Relaxed structures from a DFT study of the etch step (*O)2SiF(OH) + HF(g) → (*O)2SiF2 + H2O(g) (HF replacing OH) on amorphous SiO2 with 4.1 OH per nm²

They can include metastable forms and reference structures, such as a clean host or a free molecule. Learned potentials proposed many of the starting structures, and made any amorphous part.

A slab (F2H12O59Si29), relaxed in r2SCAN+rVV10 with the first 34 atoms held:
102
Lattice="12.0481 0 0 -0.1842 12.0409 0 0 0 25" pbc="T T F"
H 6.495 8.504 6
H 1.397 2.37 6.221
H 5.891 4.253 6.189
H 11.44 11.547 6.235
O 0.269 11.591 6.618
O 0.771 2.226 6.933
O 8.161 3.645 7.092
H 10.633 4.226 7.212
Si 6.606 3.958 7.436
Si 6.571 8.685 7.449
Si 0.771 0.764 7.654
O 7.192 10.182 7.744
H 2.94 4.14 7.884
Si 9.444 3.98 8.027
O 5.941 2.668 8.148
O 7.549 7.546 8.092
O 5.076 8.57 8.086
O 2.237 0.405 8.21
O 6.488 5.182 8.481
O 9.145 0.083 8.704
O 11.695 0.874 8.784
O 9.067 5.368 8.81
O 3.884 10.753 8.875
O 9.703 2.679 8.951
Si 7.654 6.183 8.968
Si 7.948 10.878 9.001
Si 3.326 0.06 9.347
Si 10.2 1.178 9.301
Si 4.285 9.267 9.312
O 8.806 9.659 9.647
O 2.968 8.441 9.835
O 6.863 11.426 10.101
O 5.329 9.28 10.562
O 2.308 11.819 10.685
Si 3.015 4.286 9.327
O 3.02 5.883 9.46
O 4.473 1.162 9.658
Si 5.365 2.512 9.666
O 4.383 3.743 9.99
O 1.804 3.565 10.13
O 7.329 6.416 10.542
Si 2.854 7.018 10.564
O 6.533 2.627 10.796
O 10.35 1.095 10.901
Si 9.187 9.494 11.216
O 1.402 6.787 11.253
O 10.668 10.023 11.489
O 11.747 3.261 11.564
O 4.13 7.034 11.579
O 9.052 3.193 11.731
Si 1.316 3.291 11.655
O 9.019 7.972 11.702
Si 7.092 11.498 11.717
Si 10.453 2.363 11.914
Si 4.965 8.401 11.918
O 7.959 0.87 12.044
Si 7.625 2.447 11.983
Si 7.683 7.095 11.957
Si 1.989 0.273 12.132
O 8.141 10.347 12.098
O 1.969 1.906 12.215
O 0.303 11.807 12.336
O 6.408 7.963 12.509
O 1.754 4.562 12.597
Si 1.179 6.086 12.7
O 5.839 11.369 12.741
Si 11.405 10.6 12.804
O 4.002 9.245 12.894
O 8.041 6.081 13.169
O 11.713 6.033 13.294
O 2.701 11.575 13.257
O 10.659 1.846 13.416
O 0.197 9.33 13.357
O 7.164 2.818 13.492
O 1.912 7.147 13.707
O 10.36 11.249 13.862
Si 3.325 10.258 13.971
Si 1.094 8.424 14.354
Si 5.879 11.395 14.397
Si 10.286 0.691 14.491
Si 8.4 6.505 14.69
H 7.587 8.711 14.726
Si 7.414 1.924 14.85
O 6.193 0.86 14.947
O 8.729 0.957 14.856
Si 11.457 6.222 14.911
O 2.246 9.437 14.877
O 7.056 10.408 14.91
O 4.491 10.784 14.938
O 8.309 8.094 14.964
O 9.875 6.086 15.146
O 0.038 7.68 15.358
H 7.818 10.738 15.411
F 7.388 5.712 15.62
O 11.247 0.793 15.782
O 0.09 5.03 15.766
H 9.135 9.22 15.927
H 7.281 3.835 16.011
O 7.479 2.9 16.121
H 0.947 5.186 16.166
H 11.202 1.582 16.325
F 9.309 10.045 16.358

A slab (F2H12O59Si29), relaxed in r2SCAN+rVV10 with the first 34 atoms held:
102
Lattice="12.0481 0 0 -0.1842 12.0409 0 0 0 25" pbc="T T F"
H 6.495 8.504 6
H 1.397 2.37 6.221
H 5.891 4.253 6.189
H 11.44 11.547 6.235
O 0.269 11.591 6.618
O 0.771 2.226 6.933
O 8.161 3.645 7.092
H 10.633 4.226 7.212
Si 6.606 3.958 7.436
Si 6.571 8.685 7.449
Si 0.771 0.764 7.654
O 7.192 10.182 7.744
H 2.94 4.14 7.884
Si 9.444 3.98 8.027
O 5.941 2.668 8.148
O 7.549 7.546 8.092
O 5.076 8.57 8.086
O 2.237 0.405 8.21
O 6.488 5.182 8.481
O 9.145 0.083 8.704
O 11.695 0.874 8.784
O 9.067 5.368 8.81
O 3.884 10.753 8.875
O 9.703 2.679 8.951
Si 7.654 6.183 8.968
Si 7.948 10.878 9.001
Si 3.326 0.06 9.347
Si 10.2 1.178 9.301
Si 4.285 9.267 9.312
O 8.806 9.659 9.647
O 2.968 8.441 9.835
O 6.863 11.426 10.101
O 5.329 9.28 10.562
O 2.308 11.819 10.685
Si 3.016 4.285 9.326
O 3.027 5.882 9.453
O 4.475 1.161 9.66
Si 5.366 2.512 9.665
O 4.384 3.741 9.991
O 1.805 3.563 10.127
O 7.338 6.415 10.547
Si 2.856 7.015 10.559
O 6.542 2.63 10.788
O 10.355 1.099 10.904
O 1.405 6.779 11.242
Si 9.192 9.495 11.213
O 10.678 10.022 11.463
O 11.757 3.258 11.574
O 4.133 7.031 11.575
O 9.061 3.191 11.742
Si 1.326 3.292 11.657
O 9.024 7.975 11.705
Si 7.095 11.498 11.715
Si 10.463 2.362 11.923
Si 4.965 8.398 11.915
O 7.962 0.871 12.034
Si 7.63 2.447 11.976
Si 7.687 7.101 11.961
Si 1.992 0.275 12.133
O 8.146 10.348 12.097
O 1.98 1.906 12.214
O 0.304 11.813 12.341
O 6.409 7.967 12.508
O 1.772 4.564 12.589
Si 1.191 6.084 12.695
O 5.843 11.369 12.742
Si 11.402 10.601 12.785
O 3.998 9.242 12.89
O 8.05 6.108 13.192
O 11.719 6.025 13.277
O 2.705 11.574 13.256
O 10.671 1.849 13.431
O 0.188 9.339 13.357
O 7.157 2.816 13.482
O 1.91 7.164 13.688
O 10.323 11.242 13.816
Si 3.321 10.251 13.967
Si 1.088 8.424 14.347
Si 5.867 11.4 14.397
Si 10.266 0.683 14.471
Si 8.41 6.539 14.71
O 8.698 0.923 14.818
Si 7.4 1.92 14.836
H 7.596 8.744 14.775
O 6.168 0.868 14.94
Si 11.466 6.216 14.887
O 2.235 9.442 14.875
O 7.049 10.43 14.947
O 4.49 10.768 14.937
O 8.331 8.132 14.987
O 9.884 6.116 15.168
O 0.022 7.683 15.342
H 7.854 10.835 15.297
O 0.197 5.005 15.611
F 7.398 5.75 15.643
O 11.196 0.854 15.78
H 9.224 9.262 15.878
H 7.286 3.829 16
O 7.487 2.894 16.107
F 9.473 10.069 16.314
H 11.154 0.143 16.426
H 0.174 4.889 16.56

A slab (F2H12O59Si29), relaxed in r2SCAN+rVV10 with the first 34 atoms held:
102
Lattice="12.0481 0 0 -0.1842 12.0409 0 0 0 25" pbc="T T F"
H 6.495 8.504 6
H 1.397 2.37 6.221
H 5.891 4.253 6.189
H 11.44 11.547 6.235
O 0.269 11.591 6.618
O 0.771 2.226 6.933
O 8.161 3.645 7.092
H 10.633 4.226 7.212
Si 6.606 3.958 7.436
Si 6.571 8.685 7.449
Si 0.771 0.764 7.654
O 7.192 10.182 7.744
H 2.94 4.14 7.884
Si 9.444 3.98 8.027
O 5.941 2.668 8.148
O 7.549 7.546 8.092
O 5.076 8.57 8.086
O 2.237 0.405 8.21
O 6.488 5.182 8.481
O 9.145 0.083 8.704
O 11.695 0.874 8.784
O 9.067 5.368 8.81
O 3.884 10.753 8.875
O 9.703 2.679 8.951
Si 7.654 6.183 8.968
Si 7.948 10.878 9.001
Si 3.326 0.06 9.347
Si 10.2 1.178 9.301
Si 4.285 9.267 9.312
O 8.806 9.659 9.647
O 2.968 8.441 9.835
O 6.863 11.426 10.101
O 5.329 9.28 10.562
O 2.308 11.819 10.685
Si 3.01 4.294 9.332
O 3.003 5.89 9.466
O 4.472 1.164 9.66
Si 5.366 2.515 9.673
O 4.384 3.748 9.986
O 1.803 3.589 10.155
O 7.301 6.434 10.525
Si 2.846 7.021 10.577
O 6.521 2.621 10.826
O 10.336 1.089 10.903
Si 9.211 9.482 11.21
O 1.407 6.792 11.292
O 11.723 3.267 11.55
O 10.699 9.991 11.493
O 4.137 7.03 11.575
Si 1.292 3.31 11.671
O 9.001 7.967 11.706
Si 7.107 11.482 11.707
O 9.034 3.173 11.782
Si 10.445 2.355 11.919
Si 7.649 7.105 11.937
Si 4.954 8.405 11.912
Si 7.599 2.433 12.031
Si 2.013 0.283 12.143
O 7.941 0.857 12.07
O 8.195 10.366 12.099
O 1.949 1.916 12.217
O 0.337 11.785 12.377
O 6.402 7.992 12.504
O 1.685 4.573 12.642
O 5.869 11.27 12.723
Si 1.176 6.121 12.76
Si 11.433 10.572 12.813
O 3.96 9.252 12.853
O 7.958 6.035 13.108
O 2.772 11.625 13.266
O 10.713 1.819 13.408
O 11.713 6.149 13.367
O 0.233 9.313 13.364
O 7.145 2.771 13.552
O 1.965 7.174 13.728
O 10.355 11.214 13.865
Si 3.367 10.279 13.96
Si 1.172 8.456 14.378
Si 5.967 11.24 14.375
Si 10.328 0.679 14.488
Si 8.309 6.375 14.645
H 8.02 10.355 14.561
O 9.714 7.148 14.767
O 6.274 0.698 14.914
O 8.794 0.985 14.889
Si 7.407 1.85 14.897
Si 11.232 6.578 14.884
O 2.283 9.503 14.887
O 7.12 10.196 14.872
O 4.577 10.668 14.939
H 6.981 8.109 15.287
F 8.471 4.996 15.397
O 7.124 7.158 15.428
O 0.151 7.769 15.436
O 11.32 0.718 15.76
O 11.317 5.322 15.892
H 10.503 4.854 16.096
H 6.11 5.956 16.123
O 7.355 2.726 16.23
H 11.324 1.482 16.338
H 6.845 3.546 16.265
F 5.762 5.111 16.359

A slab (F2H10O58Si29), relaxed in r2SCAN+rVV10 with the first 34 atoms held:
99
Lattice="12.0481 0 0 -0.1842 12.0409 0 0 0 25" pbc="T T F"
H 6.495 8.504 6
H 1.397 2.37 6.221
H 5.891 4.253 6.189
H 11.44 11.547 6.235
O 0.269 11.591 6.618
O 0.771 2.226 6.933
O 8.161 3.645 7.092
H 10.633 4.226 7.212
Si 6.606 3.958 7.436
Si 6.571 8.685 7.449
Si 0.771 0.764 7.654
O 7.192 10.182 7.744
H 2.94 4.14 7.884
Si 9.444 3.98 8.027
O 5.941 2.668 8.148
O 7.549 7.546 8.092
O 5.076 8.57 8.086
O 2.237 0.405 8.21
O 6.488 5.182 8.481
O 9.145 0.083 8.704
O 11.695 0.874 8.784
O 9.067 5.368 8.81
O 3.884 10.753 8.875
O 9.703 2.679 8.951
Si 7.654 6.183 8.968
Si 7.948 10.878 9.001
Si 3.326 0.06 9.347
Si 10.2 1.178 9.301
Si 4.285 9.267 9.312
O 8.806 9.659 9.647
O 2.968 8.441 9.835
O 6.863 11.426 10.101
O 5.329 9.28 10.562
O 2.308 11.819 10.685
Si 3.014 4.298 9.329
O 3.016 5.894 9.465
O 4.471 1.164 9.658
Si 5.362 2.515 9.665
O 4.383 3.748 9.987
O 1.803 3.596 10.148
O 7.308 6.46 10.518
Si 2.851 7.023 10.576
O 6.53 2.625 10.797
O 10.345 1.096 10.902
Si 9.186 9.487 11.221
O 1.406 6.791 11.28
O 11.731 3.282 11.543
O 10.663 10.024 11.503
O 4.131 7.036 11.585
Si 1.3 3.315 11.665
O 9.002 7.974 11.744
Si 7.087 11.501 11.708
O 9.041 3.181 11.757
Si 10.454 2.368 11.909
Si 4.966 8.403 11.923
Si 7.607 2.443 11.996
Si 7.659 7.09 11.951
Si 2.002 0.288 12.136
O 7.953 0.869 12.051
O 8.151 10.359 12.107
O 1.957 1.922 12.21
O 0.314 11.817 12.352
O 6.403 7.953 12.522
O 1.701 4.576 12.637
Si 1.172 6.119 12.744
O 5.839 11.345 12.719
Si 11.414 10.61 12.81
O 3.988 9.26 12.875
O 7.987 5.929 13.022
O 11.703 6.122 13.338
O 0.228 9.355 13.347
O 2.738 11.612 13.261
O 10.731 1.837 13.397
O 7.117 2.807 13.5
O 1.927 7.184 13.727
O 10.355 11.251 13.882
Si 3.362 10.285 13.968
Si 1.137 8.476 14.364
H 7.94 10.333 14.366
Si 5.935 11.327 14.38
Si 10.295 0.727 14.479
F 9.326 4.241 14.476
Si 8.612 5.652 14.462
O 8.744 0.998 14.827
O 6.201 0.802 14.913
Si 7.385 1.896 14.852
Si 11.333 6.463 14.913
O 9.721 6.718 14.922
O 2.269 9.499 14.885
O 7.129 10.365 14.881
O 4.547 10.741 14.945
O 0.073 7.806 15.398
F 7.449 5.599 15.523
H 11.47 4.381 15.745
O 11.252 0.978 15.758
O 11.785 5.275 15.903
H 7.015 3.698 16.144
O 7.396 2.817 16.166
H 11.07 0.525 16.582

A slab (F2H10O58Si29), relaxed in r2SCAN+rVV10 with the first 34 atoms held:
99
Lattice="12.0481 0 0 -0.1842 12.0409 0 0 0 25" pbc="T T F"
H 6.495 8.504 6
H 1.397 2.37 6.221
H 5.891 4.253 6.189
H 11.44 11.547 6.235
O 0.269 11.591 6.618
O 0.771 2.226 6.933
O 8.161 3.645 7.092
H 10.633 4.226 7.212
Si 6.606 3.958 7.436
Si 6.571 8.685 7.449
Si 0.771 0.764 7.654
O 7.192 10.182 7.744
H 2.94 4.14 7.884
Si 9.444 3.98 8.027
O 5.941 2.668 8.148
O 7.549 7.546 8.092
O 5.076 8.57 8.086
O 2.237 0.405 8.21
O 6.488 5.182 8.481
O 9.145 0.083 8.704
O 11.695 0.874 8.784
O 9.067 5.368 8.81
O 3.884 10.753 8.875
O 9.703 2.679 8.951
Si 7.654 6.183 8.968
Si 7.948 10.878 9.001
Si 3.326 0.06 9.347
Si 10.2 1.178 9.301
Si 4.285 9.267 9.312
O 8.806 9.659 9.647
O 2.968 8.441 9.835
O 6.863 11.426 10.101
O 5.329 9.28 10.562
O 2.308 11.819 10.685
Si 3.008 4.297 9.33
O 3 5.892 9.472
O 4.47 1.165 9.658
Si 5.36 2.517 9.665
O 4.379 3.749 9.986
O 1.799 3.591 10.149
O 7.311 6.462 10.518
Si 2.848 7.025 10.581
O 6.529 2.63 10.795
O 10.345 1.095 10.901
Si 9.19 9.489 11.22
O 1.408 6.802 11.299
O 10.672 10.021 11.496
O 11.731 3.279 11.556
O 4.132 7.036 11.585
Si 1.3 3.312 11.669
O 9.006 7.976 11.745
Si 7.091 11.499 11.708
O 9.042 3.18 11.754
Si 10.452 2.362 11.916
Si 4.969 8.402 11.922
Si 7.605 2.447 11.995
Si 7.664 7.093 11.952
Si 2.007 0.288 12.137
O 7.946 0.872 12.053
O 8.162 10.366 12.104
O 1.962 1.922 12.212
O 0.321 11.815 12.357
O 6.405 7.952 12.521
O 1.711 4.575 12.636
O 5.845 11.334 12.722
Si 1.181 6.115 12.756
Si 11.419 10.605 12.803
O 3.988 9.257 12.873
O 7.995 5.932 13.022
O 0.24 9.347 13.33
O 2.749 11.617 13.26
O 10.721 1.817 13.397
O 11.715 6.109 13.365
O 7.113 2.817 13.496
O 1.932 7.176 13.749
O 10.359 11.236 13.878
Si 3.373 10.289 13.965
Si 1.146 8.486 14.36
Si 5.946 11.326 14.382
Si 10.293 0.703 14.484
F 9.325 4.222 14.456
Si 8.626 5.634 14.455
H 8 10.428 14.486
O 8.746 1.014 14.827
Si 7.382 1.904 14.846
O 6.203 0.805 14.902
Si 11.339 6.479 14.924
O 9.729 6.702 14.93
O 2.278 9.504 14.883
O 7.133 10.365 14.897
O 4.559 10.734 14.945
O 0.079 7.829 15.404
F 7.465 5.577 15.522
O 11.226 0.775 15.799
O 11.737 5.25 15.901
H 7.087 3.736 16.113
O 7.362 2.818 16.165
H 11.13 1.538 16.373
H 0.282 5.444 16.63

A slab (F2H10O58Si29), relaxed in r2SCAN+rVV10 with the first 34 atoms held:
99
Lattice="12.0481 0 0 -0.1842 12.0409 0 0 0 25" pbc="T T F"
H 6.495 8.504 6
H 1.397 2.37 6.221
H 5.891 4.253 6.189
H 11.44 11.547 6.235
O 0.269 11.591 6.618
O 0.771 2.226 6.933
O 8.161 3.645 7.092
H 10.633 4.226 7.212
Si 6.606 3.958 7.436
Si 6.571 8.685 7.449
Si 0.771 0.764 7.654
O 7.192 10.182 7.744
H 2.94 4.14 7.884
Si 9.444 3.98 8.027
O 5.941 2.668 8.148
O 7.549 7.546 8.092
O 5.076 8.57 8.086
O 2.237 0.405 8.21
O 6.488 5.182 8.481
O 9.145 0.083 8.704
O 11.695 0.874 8.784
O 9.067 5.368 8.81
O 3.884 10.753 8.875
O 9.703 2.679 8.951
Si 7.654 6.183 8.968
Si 7.948 10.878 9.001
Si 3.326 0.06 9.347
Si 10.2 1.178 9.301
Si 4.285 9.267 9.312
O 8.806 9.659 9.647
O 2.968 8.441 9.835
O 6.863 11.426 10.101
O 5.329 9.28 10.562
O 2.308 11.819 10.685
Si 3.014 4.298 9.329
O 3.016 5.894 9.464
O 4.471 1.164 9.658
Si 5.361 2.515 9.665
O 4.382 3.748 9.987
O 1.803 3.595 10.147
O 7.309 6.46 10.518
Si 2.851 7.023 10.575
O 6.531 2.626 10.796
O 10.345 1.096 10.902
Si 9.186 9.488 11.221
O 1.406 6.79 11.279
O 11.731 3.283 11.543
O 10.664 10.025 11.505
O 4.131 7.036 11.584
Si 1.301 3.314 11.664
O 9.002 7.975 11.743
Si 7.087 11.501 11.708
O 9.041 3.181 11.757
Si 10.455 2.368 11.909
Si 4.966 8.402 11.923
Si 7.606 2.444 11.996
Si 7.66 7.091 11.951
Si 2.003 0.287 12.137
O 7.951 0.87 12.052
O 8.152 10.361 12.106
O 1.956 1.921 12.21
O 0.316 11.815 12.356
O 6.404 7.952 12.521
O 1.703 4.576 12.635
Si 1.174 6.118 12.743
O 5.839 11.341 12.719
Si 11.411 10.611 12.814
O 3.988 9.258 12.875
O 7.99 5.93 13.022
O 11.705 6.119 13.34
O 2.741 11.612 13.261
O 10.731 1.839 13.397
O 0.22 9.354 13.356
O 7.115 2.811 13.499
O 1.928 7.186 13.723
O 10.352 11.256 13.884
Si 3.363 10.284 13.968
Si 1.137 8.474 14.366
H 7.949 10.348 14.38
Si 5.936 11.327 14.379
Si 10.291 0.732 14.48
F 9.322 4.239 14.479
Si 8.613 5.653 14.462
O 8.74 1.003 14.826
O 6.198 0.803 14.909
Si 7.379 1.9 14.85
Si 11.336 6.458 14.915
O 9.725 6.715 14.925
O 2.27 9.498 14.884
O 7.13 10.368 14.883
O 4.549 10.737 14.945
O 0.079 7.798 15.402
F 7.449 5.6 15.523
H 11.468 4.374 15.745
O 11.243 0.984 15.764
O 11.786 5.267 15.903
H 7.031 3.712 16.134
O 7.38 2.819 16.166
H 11.025 0.57 16.6
